Relaxed point defects in Y2S3Ge3Br3 (P-31m)

Each is one defect in a periodic cell, named by the atoms that it adds and removes. Nearby atoms may have rearranged, and its site needn't be the most stable one. Unless it was free, the lattice is the bulk crystal's, which may come from another functional.

Br in place of one Ge atom (Br19Ge17S18Y12, charge +3), loosely relaxed in r2SCAN+rVV10:
66
Lattice="10.5478 6.0898 0 0 12.1795 0 0 0 14.3581" pbc="T T T"
Br 1.178 2.154 1.505
Br 8.03 5.928 1.535
Br 4.786 8.017 1.518
Br 8.351 14.336 1.543
Br 4.598 3.739 1.577
Br 1.063 6.179 1.627
Br 8.239 10.001 1.58
Br 4.657 12.049 1.604
Br 1.141 10.652 2.063
Y 7.132 7.966 3.137
Y 10.537 10.151 3.139
Y 6.863 16.107 3.141
Y 3.765 9.917 3.153
Y 3.38 13.976 3.179
Y 10.455 14.133 3.325
S 1.821 11.667 4.027
S 5.772 6.038 4.545
S 2.399 7.929 4.526
S 9.472 7.999 4.542
S 2.311 3.902 4.584
S 6.004 10.113 4.56
S 9.237 12.117 4.578
S 5.788 13.991 4.563
S 9.195 16.157 4.607
Br 2.569 12.616 6.594
Ge 2.48 8.177 6.728
Ge 9.376 8.192 6.746
Ge 5.954 14.337 6.745
Ge 2.434 4.235 6.772
Ge 5.915 6.117 6.761
Ge 5.937 10.113 6.783
Ge 9.417 12.278 6.795
Ge 9.337 16.375 6.803
Ge 4.754 4.121 7.571
Ge 1.187 6.228 7.565
Ge 8.208 6.211 7.597
Ge 4.776 8.138 7.592
Ge 1.083 9.975 7.604
Ge 8.281 10.25 7.59
Ge 5.017 12.251 7.641
Ge 8.282 14.309 7.603
Ge 1.092 2.41 7.7
S 1.102 1.915 9.816
S 4.642 4.135 9.785
S 1.228 6.123 9.783
S 8.293 6.105 9.804
S 4.663 8.04 9.802
S 1.123 10.222 9.758
S 8.199 10.202 9.802
S 4.684 12.167 9.78
S 8.128 14.137 9.808
Y 3.535 2.075 11.209
Y 0.004 4.092 11.226
Y 7.019 4.085 11.182
Y 7.055 8.123 11.2
Y 3.532 10.092 11.212
Y 10.499 14.204 11.212
Br 2.417 12.18 12.707
Br 9.338 16.206 12.749
Br 2.32 4.026 12.764
Br 5.939 6.105 12.76
Br 9.356 8.215 12.778
Br 2.226 8.269 12.845
Br 5.814 10.084 12.764
Br 9.459 12.197 12.793
Br 5.83 14.285 12.754

Br in place of one Ge atom (Br19Ge17S18Y12, charge -1), loosely relaxed in r2SCAN+rVV10:
66
Lattice="10.5478 6.0898 0 0 12.1795 0 0 0 14.3581" pbc="T T T"
Br 4.948 4.16 1.532
Br 4.692 12.247 1.47
Br 1.389 2.17 1.609
Br 1.117 6.179 1.649
Br 8.278 6.179 1.629
Br 4.847 8.32 1.621
Br 8.4 10.069 1.603
Br 8.333 14.359 1.678
Br 1.273 10.188 1.753
Y 3.773 14.345 3.085
Y 0.132 4.074 3.245
Y 7.17 4.203 3.239
Y 7.129 8.192 3.246
Y 3.668 10.311 3.245
Y 0.065 8.179 3.312
S 2.526 4.209 4.524
S 5.87 6.172 4.601
S 9.523 8.089 4.585
S 5.963 10.14 4.619
S 9.431 12.186 4.6
S 6.1 14.287 4.558
S 2.352 8.357 4.723
S 3.154 12.446 4.76
S 9.421 16.267 4.751
Ge 5.647 14.371 6.744
Ge 2.468 4.132 6.763
Ge 6.01 6.37 6.836
Ge 9.68 8.058 6.83
Ge 5.66 10.542 6.848
Ge 9.306 12.028 6.831
Ge 2.347 7.969 6.924
Br 1.354 11.361 6.89
Ge 9.007 15.942 6.933
Ge 3.858 12.689 7.071
Ge 1.649 1.955 7.48
Ge 4.795 4.345 7.541
Ge 8.121 9.985 7.51
Ge 1.102 5.975 7.557
Ge 8.354 6.07 7.591
Ge 4.69 8.366 7.604
Ge 7.879 13.915 7.62
Ge 0.664 9.415 7.984
S 4.245 12.063 9.398
S 1.183 1.956 9.688
S 4.67 4.039 9.762
S 1.21 6.09 9.803
S 8.203 6.103 9.828
S 4.641 8.021 9.824
S 8.205 10.189 9.766
S 8.158 14.149 9.838
S 0.894 10.115 10.066
Y 3.511 14.081 11.05
Y 0.045 3.969 11.081
Y 3.424 10.109 11.1
Y 6.991 4.064 11.159
Y 7.024 8.174 11.159
Y 10.462 14.058 11.349
Br 2.317 3.871 12.702
Br 9.344 8.162 12.735
Br 5.753 10.152 12.682
Br 5.751 14.252 12.714
Br 6 6.124 12.792
Br 2.292 8.152 12.822
Br 2.414 12.132 12.753
Br 9.482 11.96 12.855
Br 9.189 16.003 12.897

Br in place of one Ge atom (Br19Ge17S18Y12, charge -3), loosely relaxed in r2SCAN+rVV10:
66
Lattice="10.5478 6.0898 0 0 12.1795 0 0 0 14.3581" pbc="T T T"
Br 1.259 2.275 1.54
Br 4.808 4.111 1.574
Br 1.02 6.194 1.607
Br 8.07 6.228 1.617
Br 8.276 10.132 1.611
Br 4.528 12.292 1.559
Br 4.693 8.452 1.715
Br 1.211 10.112 1.675
Br 8.236 14.372 1.666
Y 3.535 2.162 3.218
Y 7.042 4.199 3.246
Y 0.027 4.098 3.253
Y 7.01 8.274 3.289
Y 10.521 14.26 3.282
Y 3.435 10.455 3.401
S 2.439 4.339 4.503
S 5.812 6.201 4.594
S 9.381 8.185 4.573
S 5.839 10.298 4.622
S 9.328 12.221 4.603
S 5.936 14.317 4.568
S 9.392 16.346 4.631
S 2.229 8.328 4.728
S 2.452 12.511 4.678
Ge 2.51 3.743 6.71
Ge 6.029 6.274 6.838
Ge 5.991 14.368 6.822
Ge 2.429 7.669 6.863
Ge 9.867 8.176 6.855
Ge 5.823 10.477 6.877
Ge 9.404 12.105 6.855
Ge 9.35 16.272 6.869
Ge 1.939 1.348 7.075
Ge 4.825 4.234 7.512
Ge 1.214 5.655 7.526
Ge 4.758 8.297 7.518
Ge 8.219 10.039 7.489
Ge 4.489 12.594 7.54
Ge 8.403 6.268 7.552
Br 2.609 10.708 7.628
Ge 8.283 14.199 7.601
Ge 0.75 9.243 7.929
S 1.371 2.143 9.553
S 4.555 8.079 9.749
S 4.727 4.145 9.764
S 1.14 6.005 9.763
S 8.13 6.166 9.788
S 8.172 10.15 9.763
S 4.826 12.292 9.802
S 8.094 14.08 9.842
S 0.591 10.046 10.022
Y 3.261 10.263 10.755
Y 0.034 3.824 11.005
Y 3.497 2.075 11.076
Y 7.053 4.075 11.128
Y 6.899 8.209 11.147
Y 10.426 13.948 11.33
Br 5.514 10.095 12.63
Br 2.347 12.164 12.617
Br 9.224 8.155 12.742
Br 2.288 8.267 12.67
Br 2.243 3.958 12.754
Br 5.964 6.113 12.768
Br 9.425 11.889 12.827
Br 5.749 14.398 12.793
Br 9.203 15.961 12.919

Br in place of one Ge atom (Br19Ge17S18Y12, charge -5), loosely relaxed in r2SCAN+rVV10:
66
Lattice="10.5478 6.0898 0 0 12.1795 0 0 0 14.3581" pbc="T T T"
Br 4.39 12.094 1.428
Br 7.943 5.933 1.505
Br 0.942 6.039 1.521
Br 8.266 9.895 1.496
Br 1.132 9.973 1.506
Br 8.178 14.287 1.522
Br 1.176 2.039 1.568
Br 4.613 8.026 1.636
Br 4.559 3.906 1.727
Y 6.978 7.995 3.167
Y 3.423 10.115 3.216
Y 10.519 10.062 3.212
Y 10.45 14.18 3.183
Y 3.407 13.956 3.348
Y 6.868 16.133 3.283
S 5.815 9.968 4.418
S 5.895 13.943 4.391
S 5.743 6.037 4.549
S 9.333 8.013 4.516
S 9.275 12.107 4.492
S 9.283 16.222 4.499
S 2.263 3.942 4.558
S 2.203 8.064 4.555
S 2.65 11.975 4.806
Ge 5.885 10.848 6.562
Ge 5.607 13.712 6.68
Ge 5.712 6.376 6.809
Ge 9.507 8.181 6.794
Ge 2.274 8.643 6.783
Ge 9.568 12.307 6.753
Ge 9.332 16.285 6.787
Ge 2.361 4.071 6.852
Ge 8.263 10.247 7.245
Ge 4.838 4.04 7.253
Ge 4.742 8.683 7.283
Ge 8.035 14.255 7.26
Ge 1.391 1.773 7.389
Ge 8.102 6.232 7.37
Ge 1.414 6.348 7.374
Ge 1.128 10.853 7.423
Br 3.549 12.019 8.813
Ge 6.434 12.256 9.337
S 4.687 3.8 9.573
S 1.111 6.104 9.638
S 4.686 8.352 9.577
S 8.11 10.234 9.585
S 8.123 14.157 9.619
S 1.066 2.013 9.712
S 8.123 6.096 9.661
S 1.084 9.979 9.679
Y -0.001 4.054 10.917
Y 6.915 4.076 10.986
Y 6.94 8.137 10.976
Y 3.487 14.065 11.027
Y 10.532 14.187 11.031
Y 3.474 10.249 11.065
S 5.531 12.192 11.352
Br 2.18 3.908 12.622
Br 5.945 6.114 12.594
Br 9.221 8.284 12.606
Br 9.406 12.129 12.624
Br 2.217 8.218 12.669
Br 2.181 12.173 12.674
Br 9.172 16.048 12.668
Br 5.553 9.495 12.964
Br 5.49 14.915 12.956

Br in place of one Ge atom (Br19Ge17S18Y12, charge +2, atomic moments summing to 0.6 μB), loosely relaxed in r2SCAN+rVV10:
66
Lattice="10.5478 6.0898 0 0 12.1795 0 0 0 14.3581" pbc="T T T"
Br 1.211 2.172 1.546
Br 4.802 8.037 1.531
Br 4.611 3.72 1.626
Br 8.044 5.951 1.557
Br 1.051 6.197 1.622
Br 8.252 10.001 1.589
Br 8.358 14.346 1.562
Br 4.66 12.074 1.657
Br 1.156 10.583 1.994
Y 0.002 4.091 3.154
Y 7.139 7.983 3.167
Y 3.763 9.921 3.178
Y 6.889 16.122 3.167
Y 3.378 13.971 3.292
Y 10.484 14.176 3.341
S 1.812 11.67 3.987
S 2.406 7.945 4.546
S 2.342 4.004 4.567
S 5.784 6.049 4.557
S 9.48 8.04 4.552
S 6.011 10.126 4.575
S 9.265 12.144 4.584
S 5.847 14.007 4.57
S 9.211 16.176 4.628
Br 2.727 12.829 6.267
Ge 2.434 4.246 6.767
Ge 5.923 6.126 6.781
Ge 9.375 8.149 6.768
Ge 2.36 8.198 6.766
Ge 5.9 10.066 6.802
Ge 9.39 12.226 6.812
Ge 5.978 14.333 6.757
Ge 9.415 16.3 6.843
Ge 4.758 4.116 7.56
Ge 8.231 6.132 7.586
Ge 1.162 6.196 7.569
Ge 4.683 8.103 7.581
Ge 1.215 10.205 7.569
Ge 8.249 10.194 7.593
Ge 5.034 12.239 7.603
Ge 8.285 14.278 7.614
Ge 1.089 2.42 7.672
S 4.563 12.155 9.717
S 1.088 1.909 9.789
S 4.642 4.107 9.778
S 1.221 6.085 9.791
S 8.263 6.095 9.806
S 4.659 8.045 9.804
S 1.133 10.142 9.796
S 8.173 10.207 9.81
S 8.109 14.106 9.82
Y 3.513 2.065 11.196
Y 7.017 4.069 11.172
Y 7.03 8.114 11.183
Y 3.476 10.074 11.204
Y 10.527 10.173 11.215
Y 10.502 14.196 11.167
Br 5.792 10.07 12.748
Br 2.448 12.188 12.745
Br 5.805 14.28 12.749
Br 2.297 4.007 12.759
Br 5.945 6.087 12.765
Br 9.336 8.205 12.768
Br 9.463 12.178 12.792
Br 9.315 16.165 12.754
Br 2.203 8.248 12.858

Br in place of one Ge atom (Br19Ge17S18Y12, charge -2, atomic moments summing to 0.7 μB), loosely relaxed in r2SCAN+rVV10:
66
Lattice="10.5478 6.0898 0 0 12.1795 0 0 0 14.3581" pbc="T T T"
Br 4.944 4.17 1.52
Br 4.699 12.263 1.455
Br 1.369 2.211 1.591
Br 8.261 6.202 1.645
Br 4.858 8.333 1.645
Br 8.396 10.083 1.632
Br 1.115 6.182 1.664
Br 1.273 10.168 1.738
Br 8.343 14.374 1.673
Y 3.75 2.176 3.081
Y 7.153 4.205 3.242
Y 3.659 10.348 3.245
Y 0.132 4.082 3.274
Y 0.062 8.183 3.326
Y 7.129 8.212 3.294
S 2.522 4.208 4.539
S 6.077 14.31 4.537
S 5.873 6.177 4.608
S 9.524 8.105 4.602
S 9.426 12.194 4.606
S 2.355 8.362 4.716
S 5.931 10.138 4.652
S 3.089 12.463 4.69
S 9.397 16.256 4.74
Ge 5.593 14.298 6.736
Ge 2.469 4.103 6.791
Ge 6.009 6.359 6.85
Br 1.269 11.331 6.813
Ge 9.319 12.045 6.847
Ge 2.371 7.981 6.922
Ge 9.718 8.095 6.86
Ge 5.671 10.571 6.897
Ge 8.993 15.954 6.936
Ge 3.84 12.559 7.073
Ge 1.679 1.895 7.46
Ge 4.811 4.309 7.522
Ge 1.129 5.981 7.539
Ge 8.137 9.985 7.505
Ge 8.369 6.1 7.576
Ge 4.711 8.379 7.61
Ge 7.855 13.93 7.592
Ge 0.658 9.401 7.972
S 4.333 12.055 9.51
S 1.198 1.949 9.69
S 4.676 4.026 9.756
S 1.208 6.087 9.792
S 8.194 6.104 9.82
S 4.631 8.021 9.835
S 8.205 10.189 9.774
S 8.168 14.16 9.818
S 0.918 10.119 10.048
Y 0.054 3.953 11.048
Y 3.528 14.067 11.047
Y 6.993 4.058 11.133
Y 7.02 8.172 11.143
Y 3.446 10.134 11.11
Y 10.473 14.059 11.322
Br 2.313 3.872 12.691
Br 9.338 8.173 12.73
Br 5.761 10.105 12.723
Br 5.762 14.271 12.724
Br 6.013 6.115 12.781
Br 2.281 8.155 12.822
Br 9.505 11.963 12.84
Br 2.403 12.136 12.771
Br 9.191 15.999 12.874

Br in place of one S atom (Br19Ge18S17Y12, charge -1), relaxed in r2SCAN+rVV10:
66
Lattice="10.5478 6.0898 0 0 12.1795 0 0 0 14.3581" pbc="T T T"
Br 1.284 2.691 1.214
Br 4.837 4.156 1.515
Br 0.933 6.213 1.591
Br 1.265 9.924 1.559
Br 8.174 10.048 1.579
Br 8.016 6.158 1.705
Br 4.617 12.229 1.699
Br 8.196 14.387 1.676
Br 4.542 8.431 1.785
Y 3.461 2.261 2.937
Y 10.464 10.231 3.179
Y 7 4.109 3.333
Y 6.863 8.219 3.259
Y 10.507 14.271 3.268
Y 3.325 10.431 3.497
Br 1.508 12.602 3.691
S 2.327 4.188 4.494
S 5.73 6.136 4.628
S 9.216 8.282 4.6
S 9.261 12.23 4.581
S 5.671 14.222 4.602
S 2.275 8.217 4.682
S 5.809 10.305 4.659
S 9.38 16.341 4.657
Ge 2.576 11.77 6.473
Ge 2.38 3.859 6.721
Ge 9.485 7.992 6.816
Ge 9.386 12.047 6.811
Ge 5.886 6.034 6.861
Ge 2.314 7.993 6.915
Ge 5.872 10.094 6.89
Ge 5.852 14.108 6.854
Ge 9.447 16.124 6.899
Ge 1.382 1.689 7.319
Ge 4.728 3.981 7.545
Ge 1.191 5.898 7.51
Ge 8.237 14.108 7.543
Ge 8.243 5.994 7.564
Ge 4.694 8.064 7.608
Ge 8.257 9.988 7.565
Ge 1.261 10.069 7.708
Ge 4.662 12.103 7.722
S 1.334 1.959 9.594
S 1.272 6.055 9.743
S 4.722 4.092 9.783
S 8.292 6.109 9.806
S 8.226 10.201 9.8
S 8.224 14.158 9.789
S 4.703 8.099 9.853
S 1.168 10.203 9.948
S 4.905 12.1 9.957
Y 0.1 3.955 11.019
Y 3.596 14.156 11.109
Y 7.087 16.233 11.144
Y 0.045 8.041 11.159
Y 7.08 8.133 11.173
Y 3.539 10.13 11.27
Br 2.405 4.023 12.583
Br 9.427 8.171 12.711
Br 9.575 12.038 12.713
Br 6.078 6.078 12.791
Br 2.318 8.131 12.804
Br 2.512 12.215 12.84
Br 5.84 14.336 12.792
Br 9.338 16.027 12.807
Br 5.839 9.969 12.882
